Relaxed structures from a DFT study of interstitial H near the interface of amorphous HfO2 on amorphous In3GaZn2O8

They can include metastable forms and reference structures, such as a clean host or a free molecule. Learned potentials proposed many of the starting structures, and made any amorphous part.

A periodic cell (Ga10HHf40In30O160Zn20, charge +1), relaxed in r2SCAN:
261
Lattice="11 0 0 0 11 0 0 0 26.6804" pbc="T T T"
In 1.639 9.242 0.239
O 4.275 5.686 0.327
O 5.008 10.997 0.519
Ga 0.778 4.061 0.749
O 3.387 8.231 0.696
In 9.565 1.797 0.935
O 10.459 5.373 0.905
Zn 5.03 1.863 1.099
O 0.343 7.765 1.104
O 6.942 5.268 1.446
Zn 6.853 7.357 1.466
O 7.396 9.653 1.49
O 8.798 7.317 1.559
In 9.565 9.368 1.78
O 0.513 2.582 1.897
In 4.794 9.468 1.939
O 0.64 10.195 1.885
In 1.814 0.938 2.022
O 1.88 5.014 2.003
In 3.602 6.468 2.108
Zn 7.176 0.384 2.342
In 8.834 5.246 2.335
O 3.517 2.139 2.414
Ga 0.677 6.436 2.392
O 9.191 0.393 2.477
O 6.377 2.246 2.528
Zn 5.887 4.094 2.514
O 9.094 3.182 2.756
O 5.317 7.581 2.77
O 3.072 10.386 2.923
Zn 2.98 3.768 3.314
O 2.06 7.318 3.278
O 4.543 4.997 3.491
O 5.728 10.661 3.54
O 10.457 5.904 3.66
In 1.487 9.223 3.701
Zn 4.204 0.828 3.817
O 10.22 9.069 3.878
Zn 7.722 2.429 3.977
In 10.947 3.377 3.971
O 0.663 1.255 4.232
O 7.842 5.604 4.236
In 9.911 0.109 4.508
In 5.725 6.567 4.673
In 9.2 7.359 4.678
O 1.81 3.894 4.818
O 7.966 0.672 4.938
O 7.244 8.082 4.866
In 6.601 9.927 5.329
O 3.469 1.342 5.469
O 9.756 3.642 5.636
O 7.021 3.087 5.685
O 3.798 6.898 5.674
O 1.819 9.281 5.753
Ga 8.053 4.645 5.86
In 1.511 1.195 6.208
In 2.582 5.244 6.216
O 4.71 9.704 6.336
O 6.286 5.505 6.375
O 10.642 0.052 6.505
Ga 3.324 8.458 6.521
O 9.873 7.941 6.551
Ga 4.224 0.413 6.885
Zn 5.47 3.585 6.875
In 7.605 1.421 6.963
Zn 0.293 9.179 6.969
O 7.435 10.346 7.209
O 5.539 1.562 7.409
O 8.802 5.317 7.444
O 3.794 4.221 7.51
O 0.992 5.535 7.47
In 10.556 3.981 7.657
O 2.704 0.318 7.891
O 0.836 2.266 7.92
Ga 9.141 7.052 7.944
O 9.058 2.324 8.085
Zn 6.365 6.061 8.182
O 2.84 8.092 8.269
In 10.306 0.584 8.552
O 6.324 4.081 8.805
O 7.535 7.551 8.762
O 0.484 9.766 8.851
Zn 1.468 6.726 8.965
In 7.013 9.668 9.098
Zn 2.141 1.938 9.334
O 10.415 7.025 9.287
Zn 5.397 1.296 9.409
In 2.625 9.804 9.505
In 4.307 4.465 9.556
O 4.944 10.367 9.611
O 7.266 1.2 9.704
O 9.046 10.027 9.731
In 8.005 3.355 9.756
O 10.04 4.244 9.796
O 5.279 6.429 9.838
O 3.985 2.444 9.888
O 2.653 5.663 10.239
Ga 10.513 8.8 10.252
O 10.428 1.202 10.512
O 2.321 0.456 10.74
O 1.351 8.037 10.7
Ga 9.808 5.909 10.78
In 7.018 7.066 11.013
In 3.772 7.22 11.092
In 8.521 0.559 11.237
O 1.667 2.967 11.199
O 8.012 5.258 11.175
O 6.639 9.093 11.169
O 9.174 7.661 11.34
In 10.614 3.037 11.566
Ga 5.146 10.127 11.575
O 3.536 9.161 11.66
Zn 0.761 0.39 11.821
O 8.504 2.686 11.773
In 3.573 1.921 11.927
O 4.077 4.081 12.091
In 2.05 4.803 12.104
O 10.819 9.701 12.079
O 5.448 0.885 12.247
O 10.887 5.248 12.18
O 5.402 6.787 12.56
In 1.39 8.385 12.781
Zn 8.085 4.215 12.904
O 8.076 10.691 13.033
In 9.152 8.799 13.103
O 10.871 1.527 13.151
Ga 5.015 5.112 13.249
O 2.596 6.61 13.214
O 2.675 1.012 13.605
O 5.243 9.853 13.707
O 6.436 4.132 13.817
O 10.751 7.536 13.879
O 1.279 3.967 13.976
Zn 5.891 8.045 14.036
O 7.747 7.708 14.086
Hf 6.398 0.418 14.204
O 9.236 4.616 14.412
Hf 0.013 5.622 14.367
Zn 3.43 10.377 14.361
Zn 9.84 0.74 14.662
Hf 1.235 2.067 14.674
O 2.271 8.792 14.711
O 4.349 5.307 14.996
O 5.251 1.952 15.101
Hf 3.192 6.992 15.331
O 8.134 0.466 15.367
O 0.562 10.983 15.379
Zn 8.302 6.71 15.569
O 10.481 2.438 15.663
O 4.927 8.005 15.741
Hf 5.852 3.923 15.775
O 1.528 5.958 15.84
O 2.515 2.368 16.234
O 5.923 10.773 16.212
O 10.027 5.972 16.254
O 7.522 2.833 16.373
Hf 9.304 3.873 16.417
O 6.96 5.482 16.409
O 3.225 10.675 16.361
Hf 1.41 9.739 16.627
Hf 4.385 1.236 16.824
O 7.673 7.975 17.063
Hf 7.861 0.932 17.281
O 2.567 7.837 17.332
O 10.868 8.293 17.348
Hf 5.876 8.969 17.284
O 4.659 3.469 17.375
O 0.207 4.145 17.574
Hf 0.643 6.384 17.649
O 9.591 10.696 17.584
Hf 2.108 3.342 17.909
O 9.301 2.089 18.223
O 8.685 4.668 18.204
O 5.988 1.312 18.283
Hf 9.119 8.826 18.282
Hf 7.119 6.018 18.376
O 5.338 7.349 18.441
O 7.34 10.104 18.529
O 1.435 10.639 18.464
O 3.423 1.867 18.687
O 2.216 5.238 18.719
O 4.707 9.836 18.831
O 0.952 2.158 19.048
Hf 10.624 0.584 19.14
Hf 3.515 8.079 19.222
Hf 5.248 2.988 19.437
Hf 10.11 3.677 19.42
O 6.131 4.74 19.428
O 10.683 5.863 19.518
O 8.388 7.22 19.496
O 1.442 7.758 19.789
O 10.057 9.566 19.935
Hf 2.65 0.562 20.088
Hf 6.186 10.974 20.116
O 6.83 2.187 20.51
Hf 1.517 5.79 20.644
O 3.671 6.638 20.616
H 8.86 10.408 20.646
O 9.939 1.902 20.663
O 8.734 4.438 20.729
O 4.575 1.043 20.765
O 3.005 9.591 20.767
O 0.778 0.115 20.963
O 0.54 3.987 21.014
O 4.309 3.697 21.114
O 8.043 10.783 21.07
Hf 9.277 6.317 21.168
Hf 0.683 9.058 21.269
O 2.337 1.92 21.638
O 5.876 9.662 21.737
O 0.073 6.964 21.903
Hf 7.469 3.418 21.956
Hf 0.386 2.108 22.052
O 7.968 7.568 22.116
Hf 4.394 5.516 22.192
O 6.401 5.129 22.406
O 2.274 5.673 22.512
Hf 4.103 2.185 22.677
Hf 3.992 9.191 22.666
O 10.026 9.368 22.717
Hf 7.834 9.471 22.675
O 1.954 8.591 22.841
O 8.853 5.342 23.061
O 3.983 0.109 23.172
O 6.14 2.304 23.205
O 4.809 7.337 23.232
O 8.799 2.598 23.271
O 4.013 4.083 23.604
O 0.556 0.633 23.68
O 0.372 3.211 23.784
Hf 7.229 6.508 23.825
Hf 1.328 6.876 23.833
O 8.462 10.868 24.198
O 7.141 8.546 24.355
Hf 9.674 4.191 24.549
O 3.172 1.926 24.61
Hf 10.379 10.207 24.587
Hf 7.447 1.685 24.686
O 3.787 9.192 24.83
O 6.046 0.163 24.907
O 10.914 5.883 24.897
O 5.727 5.774 25.03
O 2.779 6.302 25.04
O 0.508 8.493 25.199
Hf 4.045 0.152 25.286
Hf 1.086 1.861 25.264
O 7.989 3.484 25.492
O 8.394 6.168 25.484
Hf 3.793 4.257 25.586
Hf 4.462 7.35 25.611
O 10.734 0.526 26.126
Hf 7.201 9.877 26.111
O 10.539 3.091 26.186
O 9.206 9.114 26.176
O 5.25 3.093 26.32
O 2.083 3.501 26.272
Zn 6.694 4.628 26.337
Hf 9.982 7.095 26.334
O 2.298 0.298 26.488
O 7.864 0.933 26.621
O 5.944 8.294 26.663

A periodic cell (Ga10HHf40In30O160Zn20, charge -1), relaxed in r2SCAN:
261
Lattice="11 0 0 0 11 0 0 0 26.6804" pbc="T T T"
O 4.385 5.755 0.325
In 1.73 9.251 0.254
O 5.06 0.024 0.512
Ga 0.842 4.078 0.745
O 3.476 8.264 0.726
In 9.629 1.83 0.944
O 10.522 5.396 0.931
Zn 5.059 1.883 1.075
O 0.411 7.791 1.139
O 7.02 5.301 1.412
Zn 6.906 7.383 1.399
O 7.418 9.663 1.471
O 8.854 7.344 1.594
In 9.612 9.392 1.787
O 0.588 2.611 1.923
In 4.874 9.506 1.941
O 0.699 10.22 1.899
In 1.891 0.954 1.963
O 1.954 5.054 1.976
In 3.663 6.514 2.095
Zn 7.214 0.43 2.251
In 8.886 5.263 2.343
O 3.57 2.162 2.422
Zn 5.916 4.124 2.414
Ga 0.736 6.449 2.409
O 9.229 0.41 2.477
O 6.426 2.28 2.502
O 9.142 3.198 2.768
O 5.395 7.61 2.754
O 3.13 10.409 2.924
Zn 3.028 3.806 3.291
O 2.12 7.336 3.299
O 4.606 5.022 3.455
O 5.784 10.714 3.531
O 10.51 5.921 3.674
In 1.533 9.249 3.689
Zn 4.237 0.853 3.828
O 10.257 9.091 3.886
Zn 7.737 2.438 3.966
In 10.991 3.382 3.988
O 7.887 5.623 4.241
O 0.678 1.28 4.272
In 9.937 0.127 4.512
In 5.767 6.577 4.655
In 9.234 7.378 4.665
O 1.855 3.954 4.785
O 7.999 0.696 4.947
O 7.277 8.097 4.883
In 6.63 9.949 5.312
O 3.487 1.344 5.483
O 9.785 3.659 5.644
O 7.041 3.099 5.681
O 3.833 6.916 5.671
O 1.836 9.308 5.748
Ga 8.079 4.652 5.858
In 1.528 1.153 6.23
In 2.6 5.273 6.217
O 4.733 9.715 6.321
O 6.305 5.515 6.366
O 10.643 0.038 6.52
Ga 3.343 8.475 6.513
O 9.892 7.933 6.553
Ga 4.248 0.417 6.9
Zn 5.487 3.596 6.874
In 7.615 1.431 6.964
Zn 0.311 9.171 6.975
O 7.443 10.356 7.204
O 5.552 1.579 7.416
O 3.813 4.245 7.503
O 8.807 5.314 7.452
O 1.002 5.535 7.47
In 10.567 3.98 7.671
O 2.719 0.298 7.891
O 0.843 2.259 7.919
Ga 9.13 7.055 7.939
O 9.067 2.327 8.086
Zn 6.344 6.065 8.178
O 2.822 8.097 8.246
In 10.301 0.577 8.566
O 7.521 7.558 8.745
O 6.322 4.082 8.805
O 0.484 9.761 8.856
Zn 1.459 6.727 8.973
In 7.01 9.678 9.096
O 10.396 7.02 9.285
Zn 5.404 1.312 9.43
Zn 2.114 1.937 9.357
In 2.628 9.792 9.517
In 4.296 4.463 9.562
O 4.958 10.382 9.587
O 7.275 1.198 9.705
O 9.04 10.027 9.728
In 8.005 3.356 9.759
O 10.035 4.238 9.8
O 5.259 6.428 9.831
O 3.97 2.443 9.883
O 2.633 5.649 10.232
Ga 10.498 8.797 10.255
O 10.421 1.204 10.52
O 2.297 0.453 10.731
O 1.318 8.019 10.699
Ga 9.79 5.905 10.782
In 6.999 7.06 11.007
In 3.75 7.183 11.133
O 1.639 2.961 11.19
O 7.995 5.254 11.172
O 6.628 9.088 11.161
In 8.522 0.561 11.259
O 9.15 7.659 11.337
In 10.591 3.033 11.606
O 3.531 9.154 11.577
Ga 5.136 10.125 11.571
O 8.478 2.69 11.772
Zn 0.757 0.386 11.857
In 3.545 1.921 11.932
O 4.05 4.082 12.083
In 2.016 4.79 12.112
O 10.792 9.694 12.07
O 5.417 0.893 12.22
O 10.859 5.241 12.178
O 5.401 6.768 12.552
In 1.336 8.35 12.78
Zn 8.045 4.212 12.92
O 8.046 10.684 13.037
In 9.123 8.796 13.111
O 10.799 1.504 13.156
O 2.594 6.597 13.161
Ga 4.975 5.105 13.269
O 2.588 0.986 13.56
O 5.19 9.854 13.669
O 6.384 4.09 13.8
O 10.708 7.509 13.871
O 1.217 3.928 13.96
Zn 5.872 8.051 14.01
O 7.725 7.71 14.104
Hf 6.339 0.432 14.22
O 9.215 4.562 14.414
Hf 10.965 5.596 14.396
Zn 3.364 10.37 14.351
Zn 9.774 0.709 14.705
Hf 1.168 2.033 14.696
O 2.24 8.768 14.654
O 4.299 5.308 14.997
O 5.181 1.933 15.092
O 8.05 0.492 15.375
Hf 3.132 7.01 15.355
O 0.468 10.919 15.367
O 10.431 2.411 15.68
Zn 8.3 6.795 15.653
O 4.894 7.99 15.689
Hf 5.81 3.911 15.782
O 1.483 5.928 15.833
O 2.455 2.371 16.217
O 5.851 10.764 16.18
O 9.998 5.977 16.254
O 3.084 10.717 16.301
O 7.463 2.83 16.384
Hf 9.248 3.867 16.441
O 6.918 5.493 16.369
Hf 1.329 9.74 16.7
Hf 4.319 1.204 16.852
O 7.673 8.015 17.107
Hf 5.827 8.945 17.227
Hf 7.772 0.911 17.319
O 4.63 3.415 17.344
O 2.47 7.848 17.268
O 10.784 8.305 17.502
O 0.144 4.127 17.567
O 9.445 10.689 17.63
Hf 0.663 6.436 17.687
Hf 2.022 3.331 17.906
O 9.213 2.128 18.221
O 8.623 4.69 18.203
O 5.92 1.284 18.31
Hf 7.035 6.024 18.355
O 5.285 7.385 18.415
Hf 9.054 8.829 18.536
O 4.478 9.909 18.521
O 1.231 10.689 18.476
O 7.2 10.056 18.579
O 3.34 1.867 18.666
O 2.207 5.181 18.719
O 0.898 2.196 19.146
Hf 10.426 0.648 19.195
Hf 5.212 2.991 19.442
Hf 10.058 3.733 19.439
O 5.955 4.805 19.352
Hf 3.595 8.155 19.391
O 10.713 5.826 19.503
O 8.218 7.186 19.52
O 1.518 7.678 19.742
Hf 2.458 0.675 20.101
O 9.692 9.969 20.121
Hf 5.862 10.712 20.051
H 10.241 7.958 20.234
O 6.82 2.439 20.488
O 4.49 1.062 20.725
O 9.791 2.025 20.705
O 8.719 4.565 20.724
Hf 1.565 5.763 20.674
O 3.654 6.565 20.659
O 2.664 9.707 20.707
O 5.028 9.027 20.895
O 0.617 0.22 21.002
O 4.275 3.696 21.145
O 0.51 3.994 21.066
Hf 9.348 6.428 21.122
Hf 0.557 9.056 21.149
O 7.153 10.694 21.527
O 2.295 1.933 21.738
Hf 7.528 3.483 21.953
O 0.176 6.849 21.999
Hf 0.301 2.155 22.069
O 8.027 7.633 22.096
Hf 4.431 5.499 22.221
O 6.446 5.197 22.393
Hf 4.15 2.156 22.645
O 2.331 5.626 22.566
Hf 3.844 9.146 22.571
Hf 8.19 9.547 22.654
O 1.903 8.588 22.79
O 10.22 9.36 22.8
O 4.175 0.032 23.111
O 8.902 5.393 23.099
O 6.21 2.364 23.237
O 8.923 2.615 23.265
O 4.76 7.394 23.276
O 4.08 4.047 23.64
O 0.606 0.664 23.728
O 0.449 3.247 23.824
Hf 7.309 6.583 23.796
Hf 1.358 6.868 23.808
O 8.632 10.924 24.245
O 7.302 8.652 24.273
Hf 9.744 4.213 24.535
O 3.218 1.838 24.566
Hf 7.535 1.712 24.65
Hf 10.52 10.241 24.68
O 6.137 0.191 24.917
O 10.965 5.901 24.936
O 3.7 9.204 24.863
O 5.783 5.823 24.981
O 2.819 6.285 25.075
Hf 4.128 0.12 25.249
O 0.59 8.496 25.247
Hf 1.178 1.891 25.262
O 8.056 3.511 25.476
O 8.425 6.268 25.512
Hf 3.853 4.331 25.596
Hf 4.491 7.388 25.562
Hf 7.294 9.898 26.067
O 10.846 0.562 26.199
O 10.608 3.126 26.209
O 9.3 9.152 26.224
O 2.18 3.498 26.293
Zn 6.767 4.693 26.282
O 5.298 3.177 26.373
Hf 10.053 7.112 26.358
O 2.388 0.313 26.512
O 7.932 0.967 26.633
O 6.032 8.314 26.559

A periodic cell (Ga10HHf40In30O160Zn20, charge -1), relaxed in r2SCAN:
261
Lattice="11 0 0 0 11 0 0 0 26.6804" pbc="T T T"
O 4.321 5.7 0.312
In 1.724 9.253 0.298
O 5.06 10.963 0.487
Ga 0.814 4.075 0.741
O 3.477 8.233 0.705
O 10.462 5.359 0.86
In 9.597 1.827 0.963
Zn 5.042 1.841 1.075
O 0.422 7.735 1.109
O 6.963 5.281 1.429
Zn 6.896 7.386 1.438
O 8.848 7.324 1.541
O 7.408 9.642 1.473
In 9.615 9.366 1.816
O 0.523 2.612 1.884
O 0.701 10.175 1.917
O 1.916 5.02 2.002
In 4.831 9.493 1.984
In 3.66 6.462 2.108
In 1.789 0.955 2.171
In 8.858 5.255 2.317
Zn 7.232 0.364 2.369
O 3.527 2.153 2.387
Ga 0.742 6.448 2.426
O 9.236 0.382 2.479
O 6.359 2.213 2.536
Zn 5.93 4.083 2.507
O 9.084 3.186 2.734
O 5.377 7.586 2.748
O 3.123 10.396 2.972
Zn 3.006 3.766 3.349
O 2.136 7.313 3.304
O 4.571 4.992 3.482
O 5.787 10.651 3.564
O 10.51 5.852 3.654
Zn 4.313 0.894 3.778
In 1.564 9.213 3.798
O 10.28 9.043 3.896
Zn 7.74 2.409 3.965
In 10.936 3.443 3.967
O 0.698 1.295 4.199
O 7.868 5.606 4.213
In 9.973 0.099 4.534
In 5.757 6.564 4.667
In 9.241 7.351 4.703
O 8.018 0.667 4.94
O 1.835 3.814 4.885
O 7.271 8.059 4.916
O 3.542 1.408 5.417
In 6.655 9.917 5.368
O 7.024 3.077 5.658
O 9.755 3.669 5.655
Ga 8.051 4.646 5.841
O 3.87 6.876 5.754
O 1.889 9.146 5.859
In 1.565 1.462 6.168
In 2.603 5.242 6.234
O 6.288 5.462 6.357
O 4.752 9.716 6.391
O 10.76 0.132 6.515
O 9.876 8.02 6.568
Ga 3.422 8.423 6.622
Ga 4.247 0.451 6.825
Zn 5.464 3.57 6.845
In 7.634 1.439 6.944
Zn 0.317 9.237 6.972
O 7.499 10.366 7.238
O 5.567 1.562 7.424
O 8.776 5.385 7.426
O 0.974 5.593 7.433
O 3.779 4.159 7.518
In 10.521 4.043 7.672
O 2.719 0.456 7.829
O 0.84 2.375 7.945
Ga 9.104 7.13 7.932
O 9.052 2.347 8.112
Zn 6.447 6.041 8.149
In 10.346 0.624 8.547
O 2.994 8.111 8.45
O 6.348 4.059 8.791
O 7.512 7.604 8.773
O 0.537 9.777 8.881
Zn 1.356 6.681 8.979
In 7.041 9.73 9.131
O 10.355 7.05 9.287
Zn 5.396 1.299 9.406
Zn 2.125 2.087 9.369
In 2.641 10.016 9.399
In 4.352 4.449 9.547
O 4.887 10.375 9.643
O 7.257 1.139 9.744
In 8.003 3.345 9.775
O 10.02 4.283 9.81
O 5.327 6.403 9.765
O 9.091 10.04 9.755
O 4.004 2.451 9.923
O 2.672 5.636 10.167
Ga 10.524 8.804 10.265
O 10.446 1.242 10.509
In 3.703 7.427 10.523
O 2.31 0.532 10.75
O 1.292 7.879 10.71
Ga 9.77 5.941 10.799
In 6.976 7.094 11.037
O 1.655 3.027 11.187
O 7.98 5.284 11.193
O 6.611 9.133 11.186
In 8.562 0.569 11.258
O 9.149 7.686 11.365
In 10.612 3.08 11.587
Ga 5.084 10.123 11.6
O 3.468 9.12 11.671
Zn 0.755 0.399 11.833
O 8.497 2.702 11.783
In 3.555 1.957 11.958
O 4.045 4.086 12.115
In 2.057 4.873 12.059
O 10.866 9.684 12.067
O 10.876 5.283 12.181
O 5.407 0.887 12.277
O 5.316 6.803 12.502
In 1.43 8.341 12.74
Zn 8.091 4.247 12.914
O 10.803 1.532 13.134
In 9.176 8.807 13.131
O 8.138 10.736 13.087
Ga 5.019 5.141 13.214
O 2.264 6.478 13.456
O 2.593 1.004 13.589
O 5.205 9.845 13.69
O 6.419 4.118 13.786
O 1.215 3.904 13.938
O 10.748 7.597 13.955
Zn 5.841 8.014 13.957
O 7.715 7.733 14.074
Hf 6.35 0.422 14.217
Zn 3.411 10.399 14.325
O 9.261 4.66 14.404
Hf 0.091 5.66 14.367
Zn 9.7 0.726 14.586
Hf 1.148 2.057 14.666
O 2.276 8.775 14.692
O 4.341 5.285 14.981
O 5.21 1.94 15.094
O 0.387 10.889 15.291
O 8.043 0.438 15.433
Hf 3.135 6.907 15.37
Zn 8.329 6.712 15.527
O 10.392 2.392 15.674
Hf 5.831 3.907 15.75
O 4.884 7.956 15.668
O 1.535 5.788 15.941
O 2.431 2.402 16.228
O 5.784 10.758 16.166
O 10.057 5.985 16.263
O 3.027 10.776 16.291
O 7.51 2.835 16.375
Hf 9.284 3.9 16.385
O 6.959 5.474 16.353
Hf 1.353 9.648 16.404
Hf 4.326 1.223 16.843
O 7.656 7.952 17.029
Hf 5.815 8.931 17.166
Hf 7.788 0.951 17.337
O 4.659 3.394 17.327
O 2.486 7.79 17.274
O 10.817 8.329 17.349
O 0.112 4.056 17.633
Hf 0.659 6.438 17.674
O 9.483 10.722 17.695
Hf 2 3.3 17.917
O 8.632 4.674 18.182
O 5.938 1.281 18.317
O 9.187 2.08 18.338
Hf 7.09 6.038 18.319
Hf 9.041 8.829 18.313
O 5.312 7.4 18.418
O 4.491 9.904 18.504
O 7.224 10.034 18.503
O 1.29 10.434 18.486
O 3.359 1.877 18.686
O 2.176 5.171 18.733
H 1.155 9.522 18.818
O 0.911 1.957 19.052
Hf 10.402 0.585 19.319
O 5.968 4.838 19.299
Hf 5.246 3.021 19.437
Hf 10.004 3.702 19.434
Hf 3.63 8.158 19.37
O 10.677 5.895 19.502
O 8.345 7.216 19.475
O 1.476 7.778 19.725
O 10.029 9.476 19.997
Hf 5.897 10.699 20.015
Hf 2.514 0.699 20.145
O 6.836 2.482 20.501
Hf 1.518 5.785 20.634
O 3.608 6.588 20.647
O 4.525 1.042 20.732
O 8.682 4.543 20.701
O 9.809 1.968 20.753
O 2.713 9.724 20.755
O 5.082 9.038 20.893
O 0.628 0.18 21.023
O 0.512 3.966 20.971
O 4.275 3.694 21.121
Hf 9.283 6.378 21.138
Hf 0.692 9.077 21.279
O 7.344 10.659 21.353
O 2.295 1.935 21.731
O 0.1 6.989 21.88
Hf 7.509 3.5 22.013
Hf 0.308 2.158 22.134
O 8.026 7.628 22.088
Hf 4.392 5.498 22.209
O 6.404 5.201 22.373
O 2.245 5.628 22.52
Hf 3.918 9.126 22.602
Hf 4.17 2.16 22.661
Hf 8.195 9.543 22.674
O 1.976 8.554 22.843
O 10.215 9.394 22.807
O 4.176 0.035 23.102
O 8.851 5.352 23.053
O 6.197 2.363 23.234
O 4.818 7.349 23.244
O 8.919 2.613 23.283
O 4.039 4.059 23.607
O 0.586 0.681 23.734
O 0.454 3.275 23.809
Hf 7.25 6.588 23.804
Hf 1.356 6.849 23.847
O 7.252 8.657 24.248
O 8.621 10.929 24.233
O 3.231 1.859 24.554
Hf 9.721 4.21 24.56
Hf 7.524 1.698 24.688
Hf 10.495 10.238 24.729
O 3.793 9.176 24.826
O 6.13 0.19 24.899
O 10.935 5.898 24.896
O 5.76 5.777 24.995
O 2.815 6.28 25.028
O 0.581 8.49 25.24
Hf 4.114 0.109 25.255
Hf 1.178 1.862 25.305
O 8.021 3.52 25.473
O 8.417 6.256 25.452
Hf 3.853 4.272 25.587
Hf 4.492 7.36 25.607
Hf 7.257 9.893 26.093
O 10.828 0.541 26.217
O 10.582 3.084 26.163
O 9.267 9.141 26.197
O 5.289 3.097 26.319
O 2.146 3.512 26.27
Zn 6.727 4.657 26.321
O 2.364 0.279 26.428
Hf 10.027 7.109 26.353
O 6.063 8.249 26.534
O 7.924 0.956 26.615
